Relaxed structures from a DFT study of rutile TiO2 with 1 Hf for Ti in 8 formula units; (101) film clamped to the lattice of SnO2

They can include metastable forms, forms that only their symmetry keeps from distorting, and reference structures, such as a clean host or a free molecule. Many lattices were held, and may come from another functional. Learned potentials proposed many of the starting structures, and made any amorphous part.

A crystal, started in the rutile structure (1 Hf, 16 O and 7 Ti atoms), relaxed in PBEsol while clamped as a (101) film:
24
Lattice="4.7433 4.7412 -0.2552 4.7987 -4.7967 -0.2545 -4.7755 0.0283 -5.6576" pbc="T T T"
O 1.433 1.476 -5.931
O -1.445 -1.375 -5.719
O 3.887 0.883 -4.716
Ti 2.482 -2.605 -4.636
O 0.916 -0.839 -4.452
Ti 2.316 2.636 -4.542
O 0.906 3.876 -4.488
O -0.925 0.967 -4.394
Ti 4.688 -0.064 -3.271
O 1.489 -3.311 -3.201
O 3.36 -1.419 -3.233
O 1.459 1.497 -3.053
O 3.284 3.3 -3.102
Ti 0.16 0.098 -3
O 5.676 -0.867 -1.77
O 3.896 -3.845 -1.719
O 3.861 0.926 -1.74
Hf 2.381 -2.35 -1.629
Ti 2.54 2.269 -1.642
O 0.911 -0.859 -1.544
Ti 9.385 -0.031 -0.538
Ti 4.961 -0.036 -0.293
O 1.507 1.489 -0.169
O 3.325 3.309 -0.218

A crystal, started in the rutile structure (1 Hf, 16 O and 7 Ti atoms), relaxed in r2SCAN+rVV10 while clamped as a (101) film:
24
Lattice="4.7211 4.7236 -0.2318 4.7648 -4.7706 -0.2323 -4.7343 0.0263 -5.7062" pbc="T T T"
O 1.436 1.469 -5.954
O -1.416 -1.37 -5.759
O 3.861 0.897 -4.713
Ti 2.467 -2.563 -4.642
Ti 2.328 2.596 -4.553
O 0.933 -0.847 -4.475
O 0.92 3.857 -4.507
O -0.911 0.964 -4.418
Ti 4.677 -0.039 -3.26
O 1.475 -3.296 -3.2
O 3.349 -1.409 -3.228
O 1.456 1.49 -3.057
O 3.283 3.294 -3.105
Ti 0.149 0.083 -3.015
O 5.658 -0.873 -1.752
O 3.872 -3.827 -1.706
O 3.84 0.928 -1.727
Hf 2.373 -2.339 -1.625
Ti 2.508 2.289 -1.633
O 0.91 -0.853 -1.547
Ti 9.357 -0.008 -0.491
Ti 4.919 -0.043 -0.271
O 1.487 1.48 -0.151
O 3.309 3.298 -0.2

A crystal, started in the rutile structure (1 Hf, 16 O and 7 Ti atoms), relaxed in LDA while clamped as a (101) film:
24
Lattice="4.6971 4.7071 -0.2564 4.7303 -4.7419 -0.256 -4.6925 0.0193 -5.6148" pbc="T T T"
O 1.445 1.46 -5.891
O -1.389 -1.366 -5.676
O 3.845 0.901 -4.685
Ti 2.457 -2.541 -4.605
Ti 2.327 2.582 -4.513
O 0.93 3.842 -4.46
O 0.939 -0.846 -4.421
O -0.894 0.954 -4.373
O 1.466 -3.282 -3.182
O 3.333 -1.399 -3.216
Ti 4.65 -0.022 -3.243
O 3.279 3.283 -3.078
Ti 0.146 0.083 -2.982
O 1.454 1.485 -3.038
O 5.635 -0.868 -1.766
O 3.849 -3.807 -1.72
O 3.822 0.923 -1.728
Hf 2.364 -2.326 -1.621
Ti 2.479 2.29 -1.628
O 0.908 -0.849 -1.521
Ti 9.305 -0.01 -0.535
Ti 4.887 -0.032 -0.296
O 1.473 1.478 -0.17
O 3.292 3.288 -0.209
